Relaxed surfaces of ScTaO4 (Cmmm)

Miller indices refer to the conventional cell with roughly a = 6.9 Å, b = 6.6 Å, c = 3.2 Å. A slab's termination, or an adsorbate's site, needn't be the most stable one. Unless it was free, the lattice is the bulk crystal's, which may come from another functional.

A (100) slab (20 O, 5 Sc and 5 Ta atoms), relaxed in r2SCAN:
30
Lattice="3.1194 0 0 0 6.6585 0 0 0 31.174" pbc="T T F"
O 0 0 7.442
Ta 1.56 0 8.584
O 1.56 1.996 8.609
O 1.56 4.662 8.609
Sc 0 3.329 8.873
O 0 0 9.982
O 0 3.329 10.898
Sc 0 0 12.072
O 1.56 1.387 12.152
Ta 1.56 3.329 12.21
O 1.56 5.271 12.152
O 0 3.329 13.45
O 0 0 14.303
Ta 1.56 0 15.587
O 1.56 1.964 15.587
Sc 0 3.329 15.587
O 1.56 4.695 15.587
O 0 0 16.871
O 0 3.329 17.724
O 1.56 1.387 19.022
Ta 1.56 3.329 18.964
O 1.56 5.271 19.022
Sc 0 0 19.102
O 0 3.329 20.276
O 0 0 21.192
Sc 0 3.329 22.301
Ta 1.56 0 22.59
O 1.56 1.996 22.564
O 1.56 4.662 22.564
O 0 0 23.732
